Relaxed crystal structures

LuPd2Sn (Fm-3m), relaxed in r2SCAN:
{"group": "Fm-3m", "cell": {"a": 6.666}, "sites": [["Lu", "4a", 0, 0, 0], ["Sn", "4b", 0.5, 0.5, 0.5], ["Pd", "8c", 0.25, 0.25, 0.25]]}

LuPdSn (P-62m), relaxed in r2SCAN:
{"group": "P-62m", "cell": {"a": 7.501, "c": 3.839}, "sites": [["Lu", "3g", 0.5979, 0, 0.5], ["Sn", "3f", 0.2636, 0, 0], ["Pd", "2c", "1/3", "2/3", 0], ["Pd", "1b", 0, 0, 0.5]]}

Lu2PdAl (Fm-3m), relaxed in r2SCAN:
{"group": "Fm-3m", "cell": {"a": 6.958}, "sites": [["Pd", "4a", 0, 0, 0], ["Al", "4b", 0.5, 0.5, 0.5], ["Lu", "8c", 0.25, 0.25, 0.25]]}

Lu2PdZn (Fm-3m), relaxed in r2SCAN:
{"group": "Fm-3m", "cell": {"a": 6.876}, "sites": [["Pd", "4a", 0, 0, 0], ["Zn", "4b", 0.5, 0.5, 0.5], ["Lu", "8c", 0.25, 0.25, 0.25]]}

LuPdAl (P-62m), relaxed in PBE:
{"group": "P-62m", "cell": {"a": 7.15, "c": 3.924}, "sites": [["Lu", "3g", 0.586, 0, 0.5], ["Al", "3f", 0.2441, 0, 0], ["Pd", "2c", "1/3", "2/3", 0], ["Pd", "1b", 0, 0, 0.5]]}

LuPdAl (P-62m), relaxed in r2SCAN:
{"group": "P-62m", "cell": {"a": 7.106, "c": 3.89}, "sites": [["Lu", "3g", 0.5854, 0, 0.5], ["Al", "3f", 0.2425, 0, 0], ["Pd", "2c", "1/3", "2/3", 0], ["Pd", "1b", 0, 0, 0.5]]}

LuPdTl (P-62m), relaxed in PBE:
{"group": "P-62m", "cell": {"a": 7.857, "c": 3.673}, "sites": [["Lu", "3g", 0.6003, 0, 0.5], ["Tl", "3f", 0.2718, 0, 0], ["Pd", "2c", "1/3", "2/3", 0], ["Pd", "1b", 0, 0, 0.5]]}

LuPdGa (P-62m), relaxed in PBE:
{"group": "P-62m", "cell": {"a": 7.378, "c": 3.649}, "sites": [["Lu", "3g", 0.5969, 0, 0.5], ["Ga", "3f", 0.2621, 0, 0], ["Pd", "2c", "1/3", "2/3", 0], ["Pd", "1b", 0, 0, 0.5]]}

LuPdGa (P-62m), relaxed in r2SCAN:
{"group": "P-62m", "cell": {"a": 7.278, "c": 3.652}, "sites": [["Lu", "3g", 0.5948, 0, 0.5], ["Ga", "3f", 0.2596, 0, 0], ["Pd", "2c", "1/3", "2/3", 0], ["Pd", "1b", 0, 0, 0.5]]}

LuPdTl (P-62m), relaxed in r2SCAN:
{"group": "P-62m", "cell": {"a": 7.815, "c": 3.596}, "sites": [["Lu", "3g", 0.6025, 0, 0.5], ["Tl", "3f", 0.2738, 0, 0], ["Pd", "2c", "1/3", "2/3", 0], ["Pd", "1b", 0, 0, 0.5]]}

Lu2Pd2Pb (P4/mbm), relaxed in PBE:
{"group": "P4/mbm", "cell": {"a": 7.831, "c": 3.573}, "sites": [["Lu", "4h", 0.1689, 0.6689, 0.5], ["Pd", "4g", 0.3736, 0.8736, 0], ["Pb", "2a", 0, 0, 0]]}

Lu2Pd2Tl (P4/mbm), relaxed in r2SCAN:
{"group": "P4/mbm", "cell": {"a": 7.714, "c": 3.524}, "sites": [["Lu", "4h", 0.1719, 0.6719, 0.5], ["Pd", "4g", 0.3736, 0.8736, 0], ["Tl", "2a", 0, 0, 0]]}

Lu3Pd3Tl2Ga (Amm2), relaxed in r2SCAN:
{"group": "Amm2", "cell": {"a": 3.613, "b": 13.233, "c": 7.671}, "sites": [["Lu", "2b", 0.5, 0, 0.595], ["Lu", "4e", 0.5, 0.305, 0.7194], ["Ga", "2a", 0, 0, 0.2876], ["Tl", "4d", 0, 0.1315, 0.8763], ["Pd", "4d", 0, 0.3367, 1.0058], ["Pd", "2b", 0.5, 0, 0.0503]]}

LuPdZn (P-62m), relaxed in PBE:
{"group": "P-62m", "cell": {"a": 7.273, "c": 3.75}, "sites": [["Lu", "3g", 0.5988, 0, 0.5], ["Zn", "3f", 0.258, 0, 0], ["Pd", "2c", "1/3", "2/3", 0], ["Pd", "1b", 0, 0, 0.5]]}

LuPdCd (P-62m), relaxed in r2SCAN:
{"group": "P-62m", "cell": {"a": 7.559, "c": 3.744}, "sites": [["Lu", "3g", 0.5991, 0, 0.5], ["Cd", "3f", 0.2638, 0, 0], ["Pd", "2c", "1/3", "2/3", 0], ["Pd", "1b", 0, 0, 0.5]]}

Lu2Pd2ZnGa (P-62m), relaxed in r2SCAN:
{"group": "P-62m", "cell": {"a": 7.316, "c": 7.203}, "sites": [["Lu", "6i", 0.5988, 0, 0.2511], ["Ga", "3f", 0.2724, 0, 0], ["Zn", "3g", 0.249, 0, 0.5], ["Pd", "2c", "1/3", "2/3", 0], ["Pd", "2d", "1/3", "2/3", 0.5], ["Pd", "2e", 0, 0, 0.2299]]}
